Relaxed structures from a DFT study of these cases:
- MoO2Cl2 adsorbed on a full inhibitor layer of butanoic acid (bound by nPrCOOH + OH* → C4H7O2* + H2O; 4.5 per nm²) on amorphous Al2O3 with 7.2 OH per nm²
- the reaction [C4H7O2]* + MoO2Cl2 → Cl* + [C4H7O2]MoO2Cl* at a full inhibitor layer of butanoic acid (bound by nPrCOOH + OH* → C4H7O2* + H2O; 4.5 per nm²) on amorphous Al2O3 with 7.2 OH per nm²
- the reaction O-H* + MoO2Cl2 → O-MoO2Cl* + HCl at a full inhibitor layer of butanoic acid (bound by nPrCOOH + OH* → C4H7O2* + H2O; 4.5 per nm²) on amorphous Al2O3 with 7.2 OH per nm²
- MoO2Cl2 adsorbed on a full inhibitor layer of butanoic acid (bound by nPrCOOH + OH* → C4H7O2* + H2O; 4.5 per nm²), less one molecule per cell, on amorphous Al2O3 with 7.2 OH per nm²
- the reaction [C4H7O2]* + MoO2Cl2 → Cl* + [C4H7O2]MoO2Cl* at a full inhibitor layer of butanoic acid (bound by nPrCOOH + OH* → C4H7O2* + H2O; 4.5 per nm²), less one molecule per cell, on amorphous Al2O3 with 7.2 OH per nm²
- the reaction O-H* + MoO2Cl2 → O-MoO2Cl* + HCl at a full inhibitor layer of butanoic acid (bound by nPrCOOH + OH* → C4H7O2* + H2O; 4.5 per nm²), less one molecule per cell, on amorphous Al2O3 with 7.2 OH per nm²

They can include metastable forms and reference structures, such as a clean host or a free molecule. Learned potentials proposed many of the starting structures, and made any amorphous part.

A slab (Al36C16Cl2H38MoO67), relaxed in r2SCAN+rVV10 with the first 52 atoms held:
160
Lattice="10.3634 0 0 -0.0736 10.699 0 0 0 30" pbc="T T F"
H 0.559 4.656 6
H 9.607 0.713 6.199
H 5.632 10.403 6.731
O 0.467 5.129 6.829
O 9.748 10.666 6.761
H 9.216 6.821 7.071
O 5.081 10.394 7.52
H 5.85 3.325 7.611
H 1.074 0.032 7.696
O 8.667 6.339 7.703
O 9.895 2.857 7.856
O 7.309 9.059 7.923
O 7.394 1.112 8.008
O 5.21 2.731 8.013
O 2.407 3.369 8.13
Al 9.449 4.684 8.081
Al 1.776 5.05 8.104
O 2.843 6.349 8.106
Al 8.641 10.293 8.097
O 1.708 0.529 8.281
Al 1.059 2.227 8.485
Al 5.694 1.061 8.626
O 7.882 4.029 8.639
O 9.609 8.793 8.656
Al 8.473 2.212 8.85
Al 5.698 9.097 8.78
Al 8.071 7.672 8.858
O 3.776 9.044 9.201
Al 3.864 3.176 9.336
O 0.419 4.942 9.326
O 9.387 0.712 9.424
Al 3.141 7.388 9.432
O 4.031 1.361 9.509
O 6.329 7.542 9.528
Al 2.936 10.63 9.5
O 5.972 10.427 9.972
Al 6.879 4.149 10.114
O 0.801 2.328 10.245
O 5.134 4.168 10.174
Al 10.305 8.272 10.16
O 1.593 7.613 10.329
O 9.011 7.104 10.36
O 7.605 2.534 10.503
O 2.728 4.054 10.619
Al 0.226 0.58 10.739
O 4.096 6.629 10.674
Al 0.954 4.024 10.781
O 1.936 10.629 10.955
O 7.274 5.504 11.122
Al 5.875 6.843 11.183
O 9.971 9.604 11.252
Al 4.009 4.947 11.604
Al 8.884 5.931 11.697
Al 5.938 10.135 11.651
O 10.072 4.568 11.955
Al 8.064 1.816 12.101
Al 1.971 7.265 12.071
O 6.375 8.425 12.164
O 9.787 1.316 12.269
O 4.414 10.511 12.496
O 7.007 0.502 12.557
O 2.47 5.645 12.565
O 5.232 5.966 12.618
O 0.276 7.466 12.701
Al 2.546 10.397 12.704
O 4.497 3.597 12.784
Al 10.065 9.169 12.9
O 2.742 8.505 13.05
O 2.298 1.471 13.185
O 7.604 3.135 13.16
O 8.623 5.951 13.5
O 0.867 10.23 13.559
Al 3.481 2.562 13.745
Al 6.005 3.324 13.768
Al 9.71 4.375 13.807
Al 7.052 8.475 13.828
Al 0.445 1.227 13.851
O 8.793 8.648 13.972
Al 5.166 0.178 14.111
Al 2.261 5.405 14.299
Al 5.14 6.134 14.318
O 0.23 2.928 14.39
O 5.023 1.895 14.474
O 0.566 5.552 14.545
Al 9.967 7.089 14.477
H 1.615 3.356 14.804
O 2.587 3.722 14.783
O 6.507 7.121 14.785
O 6.442 9.896 14.751
O 3.479 10.159 14.794
O 6.038 4.695 14.915
O 3.496 6.574 14.868
Al 2.774 8.348 14.893
O 9.109 1.031 15.039
Al 7.65 5.624 15.075
O 8.686 4.18 15.349
O 1.005 8.071 15.286
H 2.988 0.025 15.374
Al 7.823 10.638 15.634
O 1.514 0.975 15.686
Al 9.375 2.63 15.848
O 8.864 6.723 15.933
H 0.712 8.407 16.181
H 9.38 6.284 16.633
O 3.416 8.513 16.642
O 6.79 0.887 16.734
O 8.56 9.488 16.708
C 1.291 1.443 16.837
O 0.345 2.261 17.081
H 5.267 5.832 17.242
O 8.155 2.546 17.295
C 7.099 1.893 17.458
H 6.572 6.99 17.57
H 3.185 1.375 17.733
C 3.343 7.786 17.678
O 0.117 8.943 17.675
C 9.347 9.416 17.737
O 0.165 5.551 17.787
O 2.475 6.876 17.765
H 2.198 10.584 17.806
C 2.187 0.968 17.945
C 5.932 6.223 18.018
H 5.472 3.044 18.084
H 6.57 5.399 18.349
H 5.023 8.825 18.401
C 6.142 2.297 18.535
O 2.552 4.311 18.501
H 5.516 1.435 18.779
C 4.345 8.049 18.764
Mo 1.415 5.484 18.936
H 9.097 0.348 19.007
H 7.692 9.903 18.981
C 8.783 9.974 19.027
C 5.119 6.794 19.171
C 1.77 1.288 19.37
H 0.705 1.084 19.495
H 7.446 3.719 19.485
H 4.421 6.044 19.548
H 1.899 2.353 19.558
H 8.999 7.294 19.565
H 3.799 8.438 19.626
C 6.811 2.881 19.776
H 5.772 7.054 20.006
H 3.646 0.627 20.245
H 7.484 2.133 20.208
H 0.056 9.292 20.23
C 9.329 9.315 20.284
H 2.297 10.104 20.262
C 2.57 0.474 20.376
H 5.076 4.032 20.379
C 8.787 7.902 20.45
Cl 0.246 4.284 20.521
Cl 1.835 7.051 20.637
H 7.703 7.921 20.588
C 5.781 3.316 20.808
H 5.197 2.466 21.171
H 9.062 9.923 21.152
H 9.229 7.396 21.308
H 2.318 0.753 21.4
H 6.259 3.785 21.668

A slab (Al36C16Cl2H38MoO67), relaxed in r2SCAN+rVV10 with the first 52 atoms held:
160
Lattice="10.3634 0 0 -0.0736 10.699 0 0 0 30" pbc="T T F"
H 0.559 4.656 6
H 9.607 0.713 6.199
H 5.632 10.403 6.731
O 0.467 5.129 6.829
O 9.748 10.666 6.761
H 9.216 6.821 7.071
O 5.081 10.394 7.52
H 5.85 3.325 7.611
H 1.074 0.032 7.696
O 8.667 6.339 7.703
O 9.895 2.857 7.856
O 7.309 9.059 7.923
O 7.394 1.112 8.008
O 5.21 2.731 8.013
O 2.407 3.369 8.13
Al 9.449 4.684 8.081
Al 1.776 5.05 8.104
O 2.843 6.349 8.106
Al 8.641 10.293 8.097
O 1.708 0.529 8.281
Al 1.059 2.227 8.485
Al 5.694 1.061 8.626
O 7.882 4.029 8.639
O 9.609 8.793 8.656
Al 8.473 2.212 8.85
Al 5.698 9.097 8.78
Al 8.071 7.672 8.858
O 3.776 9.044 9.201
Al 3.864 3.176 9.336
O 0.419 4.942 9.326
O 9.387 0.712 9.424
Al 3.141 7.388 9.432
O 4.031 1.361 9.509
O 6.329 7.542 9.528
Al 2.936 10.63 9.5
O 5.972 10.427 9.972
Al 6.879 4.149 10.114
O 0.801 2.328 10.245
O 5.134 4.168 10.174
Al 10.305 8.272 10.16
O 1.593 7.613 10.329
O 9.011 7.104 10.36
O 7.605 2.534 10.503
O 2.728 4.054 10.619
Al 0.226 0.58 10.739
O 4.096 6.629 10.674
Al 0.954 4.024 10.781
O 1.936 10.629 10.955
O 7.274 5.504 11.122
Al 5.875 6.843 11.183
O 9.971 9.604 11.252
Al 4.009 4.947 11.604
Al 5.933 10.125 11.642
Al 8.888 5.935 11.698
O 10.068 4.565 11.952
Al 8.048 1.818 12.108
Al 1.965 7.259 12.064
O 6.395 8.432 12.172
O 9.766 1.3 12.273
O 4.408 10.508 12.46
O 6.94 0.534 12.583
O 2.472 5.646 12.568
O 5.233 5.976 12.624
O 0.26 7.45 12.675
Al 2.556 10.398 12.701
O 4.494 3.609 12.784
Al 10.075 9.162 12.902
O 2.74 8.502 13.027
O 2.293 1.479 13.17
O 7.601 3.142 13.163
O 8.62 5.948 13.503
O 0.876 10.228 13.555
Al 3.478 2.565 13.737
Al 0.452 1.219 13.849
Al 6 3.336 13.772
Al 9.703 4.363 13.802
Al 7.066 8.48 13.846
Al 5.222 0.206 14.048
O 8.81 8.647 13.997
Al 2.262 5.414 14.302
Al 5.143 6.144 14.325
O 0.221 2.916 14.374
O 5.02 1.904 14.457
O 0.563 5.541 14.539
Al 9.966 7.075 14.465
O 3.512 10.161 14.744
H 1.621 3.362 14.8
O 2.587 3.727 14.779
O 6.517 7.123 14.797
O 6.456 9.905 14.755
O 6.035 4.702 14.926
O 3.497 6.589 14.874
Al 2.774 8.363 14.867
O 9.129 1 15.076
Al 7.654 5.621 15.08
O 1.002 8.069 15.222
H 3.055 0.022 15.357
O 8.684 4.171 15.351
O 1.559 0.983 15.685
Al 7.806 10.652 15.68
Al 9.395 2.622 15.852
O 8.877 6.715 15.945
H 0.673 8.549 16.038
H 9.405 6.235 16.61
O 3.317 8.587 16.64
O 6.755 0.992 16.683
C 1.376 1.532 16.804
O 8.298 9.516 16.91
O 0.407 2.33 17.035
O 8.218 2.533 17.323
C 7.111 1.957 17.441
H 5.076 6.038 17.381
O 0.085 9.139 17.402
H 6.315 7.296 17.55
H 3.071 0.53 17.603
C 3.185 7.924 17.711
C 9.265 9.23 17.728
O 0.175 5.45 17.76
O 2.352 6.983 17.793
C 2.348 1.288 17.918
H 5.459 3.106 17.992
H 2.884 2.235 18.055
C 5.759 6.522 18.088
H 6.469 5.764 18.426
C 6.155 2.418 18.495
O 2.675 4.471 18.548
H 4.712 9.129 18.509
H 5.549 1.565 18.811
C 4.099 8.291 18.844
Mo 1.394 5.505 18.941
H 7.025 10.175 19.058
C 1.687 0.9 19.243
H 8.279 8.061 19.182
C 8.829 9.011 19.153
H 1.227 10.579 19.16
H 7.409 3.96 19.309
C 4.983 7.11 19.261
H 0.836 1.562 19.415
H 8.526 0.394 19.514
C 6.822 3.115 19.675
H 4.364 6.34 19.728
H 3.485 8.612 19.69
C 7.933 10.139 19.666
H 9.717 8.892 19.774
H 5.67 7.465 20.034
H 7.546 2.437 20.135
H 3.551 0.394 20.244
H 5.039 4.205 20.25
C 2.663 1.014 20.405
H 2.993 2.049 20.525
Cl 0.36 4.174 20.511
Cl 1.479 7.176 20.591
C 5.802 3.57 20.707
C 7.581 9.979 21.137
H 5.288 2.717 21.155
H 2.204 0.696 21.342
H 7.055 9.039 21.318
H 7.011 0.093 21.481
H 6.278 4.133 21.511
H 8.479 9.978 21.76

A slab (Al36C16H38O65), relaxed in r2SCAN+rVV10 with the first 52 atoms held:
155
Lattice="10.3634 0 0 -0.0736 10.699 0 0 0 30" pbc="T T F"
H 0.559 4.656 6
H 9.607 0.713 6.199
H 5.632 10.403 6.731
O 0.467 5.129 6.829
O 9.748 10.666 6.761
H 9.216 6.821 7.071
O 5.081 10.394 7.52
H 5.85 3.325 7.611
H 1.074 0.032 7.696
O 8.667 6.339 7.703
O 9.895 2.857 7.856
O 7.309 9.059 7.923
O 7.394 1.112 8.008
O 5.21 2.731 8.013
O 2.407 3.369 8.13
Al 9.449 4.684 8.081
Al 1.776 5.05 8.104
O 2.843 6.349 8.106
Al 8.641 10.293 8.097
O 1.708 0.529 8.281
Al 1.059 2.227 8.485
Al 5.694 1.061 8.626
O 7.882 4.029 8.639
O 9.609 8.793 8.656
Al 8.473 2.212 8.85
Al 5.698 9.097 8.78
Al 8.071 7.672 8.858
O 3.776 9.044 9.201
Al 3.864 3.176 9.336
O 0.419 4.942 9.326
O 9.387 0.712 9.424
Al 3.141 7.388 9.432
O 4.031 1.361 9.509
O 6.329 7.542 9.528
Al 2.936 10.63 9.5
O 5.972 10.427 9.972
Al 6.879 4.149 10.114
O 0.801 2.328 10.245
O 5.134 4.168 10.174
Al 10.305 8.272 10.16
O 1.593 7.613 10.329
O 9.011 7.104 10.36
O 7.605 2.534 10.503
O 2.728 4.054 10.619
Al 0.226 0.58 10.739
O 4.096 6.629 10.674
Al 0.954 4.024 10.781
O 1.936 10.629 10.955
O 7.274 5.504 11.122
Al 5.875 6.843 11.183
O 9.971 9.604 11.252
Al 4.009 4.947 11.604
Al 8.891 5.926 11.68
Al 5.932 10.145 11.669
O 10.052 4.542 11.932
Al 8.083 1.803 12.081
Al 1.978 7.219 12.087
O 6.348 8.419 12.172
O 9.812 1.331 12.257
O 7.105 0.442 12.512
O 5.282 5.915 12.58
O 0.237 7.431 12.634
O 4.418 10.506 12.586
O 2.497 5.638 12.678
Al 2.529 10.389 12.655
O 4.526 3.557 12.765
Al 10.084 9.149 12.898
O 2.702 8.545 13.019
O 2.327 1.441 13.219
O 7.621 3.091 13.182
O 8.611 5.92 13.484
O 0.871 10.237 13.549
Al 3.488 2.576 13.749
Al 0.455 1.219 13.813
Al 6.012 3.289 13.767
Al 9.724 4.339 13.771
Al 7.056 8.484 13.817
O 8.798 8.643 13.98
Al 5.095 0.133 14.234
Al 5.205 6.137 14.258
O 0.253 2.903 14.363
Al 9.941 7.041 14.39
O 5.009 1.873 14.505
O 0.532 5.523 14.488
Al 2.275 5.49 14.566
O 3.637 6.706 14.731
H 1.657 3.379 14.789
O 2.621 3.73 14.808
O 6.57 7.104 14.775
O 6.452 9.903 14.751
O 6.054 4.68 14.906
Al 2.767 8.326 14.868
O 9.194 0.982 15.068
Al 7.667 5.586 15.05
O 0.939 8.085 15.108
O 3.554 10.028 15.056
O 8.711 4.147 15.356
H 2.904 10.643 15.495
Al 7.852 10.63 15.615
O 1.621 0.978 15.761
Al 9.451 2.607 15.829
O 8.897 6.673 15.942
H 0.633 8.461 15.977
H 9.472 6.124 16.489
O 2.152 5.897 16.563
O 6.825 0.984 16.652
O 2.874 8.034 16.746
C 1.485 1.658 16.809
O 8.32 9.493 16.852
O 0.493 2.434 17.017
C 2.521 6.904 17.227
O 8.313 2.484 17.338
H 3.495 1.402 17.421
C 7.206 1.907 17.443
H 5.148 6.453 17.447
O -0.007 8.805 17.47
C 9.163 8.995 17.694
C 2.515 1.521 17.894
H 5.524 2.972 18.084
H 1.984 10.121 18.117
C 6.277 2.315 18.544
H 2.525 2.427 18.503
C 5.139 6.438 18.54
H 3.658 4.875 18.681
C 2.617 6.754 18.721
C 2.212 0.29 18.761
H 6.707 9.685 18.79
H 5.733 1.427 18.874
H 5.989 5.839 18.875
H 5.295 7.468 18.874
H 8.084 7.642 18.889
C 8.556 8.624 19.028
C 3.826 5.881 19.079
H 1.7 6.286 19.083
H 2.715 7.744 19.167
H 4.17 10.403 19.214
H 1.27 0.455 19.293
H 7.413 3.947 19.354
C 7.512 9.62 19.526
H 7.967 10.617 19.575
C 3.335 0 19.746
C 6.965 3.016 19.708
H 9.366 8.493 19.748
H 7.798 2.398 20.055
H 3.875 5.792 20.168
H 3.569 0.874 20.361
H 2.995 9.881 20.419
H 5.146 3.875 20.519
C 5.999 3.281 20.853
H 6.492 8.254 20.867
C 6.955 9.245 20.892
H 6.196 9.958 21.22
H 5.608 2.345 21.259
H 7.742 9.222 21.649
H 6.485 3.819 21.667

A slab (Al36C16H38O65), relaxed in r2SCAN+rVV10 with the first 52 atoms held:
155
Lattice="10.3634 0 0 -0.0736 10.699 0 0 0 30" pbc="T T F"
H 0.559 4.656 6
H 9.607 0.713 6.199
H 5.632 10.403 6.731
O 0.467 5.129 6.829
O 9.748 10.666 6.761
H 9.216 6.821 7.071
O 5.081 10.394 7.52
H 5.85 3.325 7.611
H 1.074 0.032 7.696
O 8.667 6.339 7.703
O 9.895 2.857 7.856
O 7.309 9.059 7.923
O 7.394 1.112 8.008
O 5.21 2.731 8.013
O 2.407 3.369 8.13
Al 9.449 4.684 8.081
Al 1.776 5.05 8.104
O 2.843 6.349 8.106
Al 8.641 10.293 8.097
O 1.708 0.529 8.281
Al 1.059 2.227 8.485
Al 5.694 1.061 8.626
O 7.882 4.029 8.639
O 9.609 8.793 8.656
Al 8.473 2.212 8.85
Al 5.698 9.097 8.78
Al 8.071 7.672 8.858
O 3.776 9.044 9.201
Al 3.864 3.176 9.336
O 0.419 4.942 9.326
O 9.387 0.712 9.424
Al 3.141 7.388 9.432
O 4.031 1.361 9.509
O 6.329 7.542 9.528
Al 2.936 10.63 9.5
O 5.972 10.427 9.972
Al 6.879 4.149 10.114
O 0.801 2.328 10.245
O 5.134 4.168 10.174
Al 10.305 8.272 10.16
O 1.593 7.613 10.329
O 9.011 7.104 10.36
O 7.605 2.534 10.503
O 2.728 4.054 10.619
Al 0.226 0.58 10.739
O 4.096 6.629 10.674
Al 0.954 4.024 10.781
O 1.936 10.629 10.955
O 7.274 5.504 11.122
Al 5.875 6.843 11.183
O 9.971 9.604 11.252
Al 4.009 4.947 11.604
Al 5.925 10.121 11.645
Al 8.88 5.934 11.697
O 10.062 4.568 11.942
Al 8.033 1.814 12.097
Al 1.973 7.285 12.077
O 6.394 8.429 12.173
O 9.754 1.288 12.257
O 4.41 10.515 12.483
O 6.938 0.529 12.582
O 2.467 5.663 12.552
O 5.237 5.962 12.617
O 0.28 7.482 12.716
Al 2.558 10.402 12.711
O 4.487 3.595 12.78
Al 10.073 9.179 12.908
O 7.585 3.137 13.142
O 2.749 8.527 13.053
O 2.284 1.466 13.187
O 8.628 5.963 13.5
O 0.877 10.226 13.604
Al 3.478 2.552 13.749
Al 0.425 1.223 13.803
Al 5.994 3.335 13.767
Al 9.711 4.374 13.788
Al 7.072 8.473 13.85
O 8.812 8.694 14.011
Al 5.255 0.206 14.065
O 0.246 2.919 14.324
Al 2.261 5.428 14.286
Al 5.141 6.134 14.318
O 5.028 1.905 14.471
O 0.563 5.526 14.529
Al 9.986 7.077 14.499
H 1.603 3.373 14.725
O 2.58 3.739 14.749
O 6.501 7.121 14.786
O 6.502 9.912 14.756
O 3.573 10.159 14.808
O 6.035 4.696 14.925
O 3.508 6.575 14.858
Al 2.817 8.381 14.902
O 9.219 0.998 15.059
Al 7.656 5.612 15.071
O 8.673 4.141 15.303
O 1.055 7.988 15.313
H 3.202 0.014 15.485
Al 7.909 10.609 15.647
Al 9.434 2.638 15.825
O 1.768 1.166 15.898
O 8.863 6.685 15.894
H 1.162 7.609 16.242
O 6.866 0.932 16.689
O 3.349 8.474 16.669
C 1.576 1.992 16.821
H 8.855 7.075 16.801
O 8.466 9.483 16.842
O 0.478 2.629 16.973
H 3.484 2.755 17.217
O 8.312 2.492 17.323
H 5.654 7.175 17.262
C 7.222 1.883 17.456
H 4.855 5.647 17.633
O 1.911 7.019 17.569
C 2.995 7.617 17.58
H 0.682 10.02 17.557
C 2.669 2.315 17.805
C 9.226 9.033 17.797
C 5.217 6.586 18.074
H 3.058 1.366 18.188
O 9.114 7.88 18.201
C 10.282 9.956 18.346
H 9.947 0.271 18.44
H 5.343 1.849 18.429
H 1.922 4.204 18.503
C 6.335 2.265 18.593
H 6.275 3.355 18.615
C 4.022 7.359 18.649
H 7.126 5.753 18.71
C 2.241 3.249 18.93
H 4.381 8.319 19.035
C 6.277 6.299 19.129
H 7.381 10.465 19.214
H 2.552 10.136 19.289
H 1.356 2.833 19.419
H 4.205 3.971 19.506
H 3.556 6.801 19.464
H 6.676 7.227 19.542
H 0.775 8.398 19.522
C 0.531 9.454 19.646
C 6.912 1.755 19.923
C 6.893 0.236 20.025
H 7.931 2.137 20.032
C 3.341 3.477 19.955
H 5.866 5.71 19.955
C 1.772 10.237 20.049
H 5.796 10.553 19.967
H 1.631 0.603 20.167
H 3.686 2.532 20.387
H 10.142 9.505 20.439
H 6.323 2.192 20.732
H 2.989 4.106 20.774
H 2.18 9.874 20.994
H 7.25 10.598 20.969

A slab (Al36C16Cl2H38MoO67), relaxed in r2SCAN+rVV10 with the first 52 atoms held:
160
Lattice="10.3634 0 0 -0.0736 10.699 0 0 0 30" pbc="T T F"
H 0.559 4.656 6
H 9.607 0.713 6.199
H 5.632 10.403 6.731
O 0.467 5.129 6.829
O 9.748 10.666 6.761
H 9.216 6.821 7.071
O 5.081 10.394 7.52
H 5.85 3.325 7.611
H 1.074 0.032 7.696
O 8.667 6.339 7.703
O 9.895 2.857 7.856
O 7.309 9.059 7.923
O 7.394 1.112 8.008
O 5.21 2.731 8.013
O 2.407 3.369 8.13
Al 9.449 4.684 8.081
Al 1.776 5.05 8.104
O 2.843 6.349 8.106
Al 8.641 10.293 8.097
O 1.708 0.529 8.281
Al 1.059 2.227 8.485
Al 5.694 1.061 8.626
O 7.882 4.029 8.639
O 9.609 8.793 8.656
Al 8.473 2.212 8.85
Al 5.698 9.097 8.78
Al 8.071 7.672 8.858
O 3.776 9.044 9.201
Al 3.864 3.176 9.336
O 0.419 4.942 9.326
O 9.387 0.712 9.424
Al 3.141 7.388 9.432
O 4.031 1.361 9.509
O 6.329 7.542 9.528
Al 2.936 10.63 9.5
O 5.972 10.427 9.972
Al 6.879 4.149 10.114
O 0.801 2.328 10.245
O 5.134 4.168 10.174
Al 10.305 8.272 10.16
O 1.593 7.613 10.329
O 9.011 7.104 10.36
O 7.605 2.534 10.503
O 2.728 4.054 10.619
Al 0.226 0.58 10.739
O 4.096 6.629 10.674
Al 0.954 4.024 10.781
O 1.936 10.629 10.955
O 7.274 5.504 11.122
Al 5.875 6.843 11.183
O 9.971 9.604 11.252
Al 4.009 4.947 11.604
Al 8.868 5.949 11.718
Al 5.957 10.133 11.659
O 10.053 4.585 11.941
Al 8.073 1.821 12.079
Al 1.951 7.29 12.085
O 9.791 1.317 12.212
O 6.415 8.413 12.156
O 7.035 0.508 12.545
O 2.43 5.655 12.522
O 4.44 10.488 12.535
O 5.215 5.972 12.631
O 4.535 3.555 12.732
O 0.239 7.504 12.749
Al 2.566 10.38 12.696
Al 10.055 9.204 12.924
O 7.665 3.143 13.15
O 2.736 8.52 13.067
O 2.326 1.443 13.186
O 8.638 5.995 13.547
O 0.888 10.24 13.573
Al 0.452 1.243 13.724
Al 3.528 2.535 13.718
Al 6.04 3.302 13.733
Al 9.671 4.377 13.778
Al 7.04 8.417 13.836
O 8.76 8.88 14.09
Al 5.22 0.145 14.157
O 0.303 2.942 14.265
Al 2.266 5.397 14.252
Al 5.156 6.097 14.355
O 5.06 1.872 14.462
Al 9.984 7.022 14.514
H 1.598 3.356 14.617
O 0.575 5.51 14.555
O 2.604 3.716 14.69
O 6.507 9.865 14.735
O 3.486 6.558 14.811
O 6.53 7.076 14.802
O 9.299 1.021 14.904
O 6.026 4.632 14.882
Al 2.838 8.314 14.929
O 3.598 10.089 14.901
O 8.741 4.13 15.344
Al 7.602 5.533 15.313
O 1.016 8.028 15.259
Al 8.122 10.447 15.408
H 3.122 10.644 15.557
Al 9.521 2.599 15.769
O 1.811 1.153 15.931
O 8.924 6.799 15.987
H 0.964 7.988 16.224
O 7.137 0.683 16.65
O 9.14 9.764 16.724
C 1.742 2.081 16.755
O 3.012 8.397 16.752
H 3.794 2.469 16.942
O 0.653 2.776 16.893
O 7.156 5.568 17.185
O 8.532 2.294 17.292
O 4.559 6.877 17.348
C 7.504 1.581 17.465
O 7.043 8.268 17.518
C 2.931 2.418 17.616
C 3.655 7.647 17.622
Mo 8.066 6.962 17.731
C 9.794 9.38 17.722
H 0.249 4.17 17.783
H 2.56 4.52 17.804
O 9.777 8.175 18.118
H 1.297 10.248 18.054
H 0.019 0.658 18.254
H 3.11 1.54 18.253
C 2.819 3.679 18.455
H 4.905 4.261 18.509
C 0.289 10.346 18.481
Cl 10.178 5.112 18.608
H 5.764 1.318 18.654
C 6.744 1.789 18.729
H 6.628 2.864 18.878
C 3.146 7.79 19.045
H 5.45 9.318 18.999
H 2.512 8.676 19.112
H 1.998 3.564 19.167
C 4.099 4.012 19.203
H 2.499 6.923 19.228
H 7.625 0.119 19.77
H 4.416 3.179 19.837
H 3.952 4.882 19.845
C 7.529 1.201 19.91
H 8.538 1.626 19.903
H 4.957 7.025 19.894
Cl 7.922 6.791 20.038
C 5.026 9.173 19.995
C 0.326 10.098 19.986
C 4.269 7.854 20.072
H 0.697 9.091 20.183
H 4.36 10.015 20.208
H 2.295 0.396 20.322
H 9.672 10.128 20.384
H 0.891 1.45 20.5
C 1.264 0.439 20.684
H 5.846 9.204 20.715
H 3.852 7.721 21.075
C 6.851 1.502 21.238
H 5.841 1.087 21.266
H 6.779 2.579 21.399
H 1.285 0.281 21.763
H 7.411 1.072 22.07

A slab (Al36C16ClH37MoO67), relaxed in r2SCAN+rVV10 with the first 52 atoms held:
158
Lattice="10.3634 0 0 -0.0736 10.699 0 0 0 30" pbc="T T F"
H 0.559 4.656 6
H 9.607 0.713 6.199
H 5.632 10.403 6.731
O 0.467 5.129 6.829
O 9.748 10.666 6.761
H 9.216 6.821 7.071
O 5.081 10.394 7.52
H 5.85 3.325 7.611
H 1.074 0.032 7.696
O 8.667 6.339 7.703
O 9.895 2.857 7.856
O 7.309 9.059 7.923
O 7.394 1.112 8.008
O 5.21 2.731 8.013
O 2.407 3.369 8.13
Al 9.449 4.684 8.081
Al 1.776 5.05 8.104
O 2.843 6.349 8.106
Al 8.641 10.293 8.097
O 1.708 0.529 8.281
Al 1.059 2.227 8.485
Al 5.694 1.061 8.626
O 7.882 4.029 8.639
O 9.609 8.793 8.656
Al 8.473 2.212 8.85
Al 5.698 9.097 8.78
Al 8.071 7.672 8.858
O 3.776 9.044 9.201
Al 3.864 3.176 9.336
O 0.419 4.942 9.326
O 9.387 0.712 9.424
Al 3.141 7.388 9.432
O 4.031 1.361 9.509
O 6.329 7.542 9.528
Al 2.936 10.63 9.5
O 5.972 10.427 9.972
Al 6.879 4.149 10.114
O 0.801 2.328 10.245
O 5.134 4.168 10.174
Al 10.305 8.272 10.16
O 1.593 7.613 10.329
O 9.011 7.104 10.36
O 7.605 2.534 10.503
O 2.728 4.054 10.619
Al 0.226 0.58 10.739
O 4.096 6.629 10.674
Al 0.954 4.024 10.781
O 1.936 10.629 10.955
O 7.274 5.504 11.122
Al 5.875 6.843 11.183
O 9.971 9.604 11.252
Al 4.009 4.947 11.604
Al 5.932 10.117 11.646
Al 8.879 5.94 11.713
O 10.054 4.561 11.939
Al 8.037 1.818 12.089
Al 1.98 7.284 12.069
O 9.752 1.293 12.242
O 6.404 8.431 12.189
O 2.468 5.666 12.549
O 4.419 10.501 12.493
O 6.93 0.545 12.582
O 5.219 5.977 12.627
O 4.516 3.56 12.733
O 0.27 7.455 12.676
Al 2.567 10.395 12.697
Al 10.093 9.159 12.906
O 2.734 8.532 13.057
O 2.304 1.454 13.189
O 7.643 3.14 13.16
O 8.622 5.94 13.531
O 0.88 10.238 13.586
Al 0.434 1.232 13.749
Al 3.51 2.541 13.733
Al 6.017 3.327 13.731
Al 9.66 4.355 13.783
Al 7.085 8.446 13.871
O 8.829 8.658 14.003
Al 5.298 0.192 14.067
O 0.276 2.919 14.297
Al 2.256 5.44 14.278
Al 5.154 6.138 14.34
Al 9.942 7.034 14.438
O 5.06 1.893 14.456
O 0.553 5.511 14.537
H 1.615 3.38 14.645
O 2.597 3.749 14.69
O 6.543 7.089 14.806
O 6.577 9.928 14.771
O 5.999 4.657 14.885
O 3.499 6.592 14.877
Al 2.821 8.368 14.919
O 3.674 10.103 14.857
O 9.305 0.997 15.084
O 1 8.005 15.193
Al 7.59 5.539 15.28
O 8.719 4.12 15.355
H 3.257 10.662 15.547
Al 7.962 10.639 15.652
Al 9.565 2.645 15.849
O 1.981 1.235 15.975
O 8.927 6.748 15.963
H 0.939 7.974 16.16
O 2.81 8.544 16.75
O 6.995 0.935 16.775
C 1.808 2.178 16.772
O 8.657 9.484 16.824
O 0.667 2.752 16.933
H 3.824 2.771 16.94
O 4.978 8.162 17.118
O 7.179 5.551 17.192
O 8.526 2.424 17.388
C 7.413 1.865 17.545
H 2.283 4.754 17.51
C 3.853 8.393 17.53
C 2.95 2.717 17.597
C 9.681 9.276 17.552
H 10.224 0.637 17.706
Mo 8.457 6.581 17.808
H 1.167 10.229 17.799
O 10.002 8.101 17.881
C 0.13 10.389 18.112
H 4.664 4.906 18.237
H 3.193 1.953 18.348
C 2.663 4.055 18.263
H 6.345 3.362 18.521
H 5.641 1.741 18.704
C 6.572 2.305 18.693
O 7.603 7.653 18.774
H 5.928 9.861 18.9
H 1.848 3.924 18.978
C 3.879 4.65 18.954
C 3.5 8.514 19.001
Cl 9.707 5.249 19.138
H 2.952 9.455 19.134
H 2.764 7.728 19.204
H 3.616 5.564 19.488
C 0.036 10.406 19.645
H 4.297 3.953 19.684
H 5.3 7.575 19.675
H 0.443 1.843 19.795
H 8.286 2.676 19.933
C 4.686 8.435 19.947
C 5.542 9.694 19.908
H 9.345 10.427 19.94
H 1.903 0.872 19.996
C 7.326 2.163 20.022
H 0.452 9.476 20.039
C 0.833 0.915 20.22
H 7.536 1.104 20.197
H 4.957 10.57 20.21
H 6.395 9.61 20.584
H 4.321 8.269 20.965
H 6.359 3.803 21.056
C 6.532 2.732 21.187
H 0.723 0.962 21.304
H 5.56 2.244 21.282
H 7.067 2.592 22.128
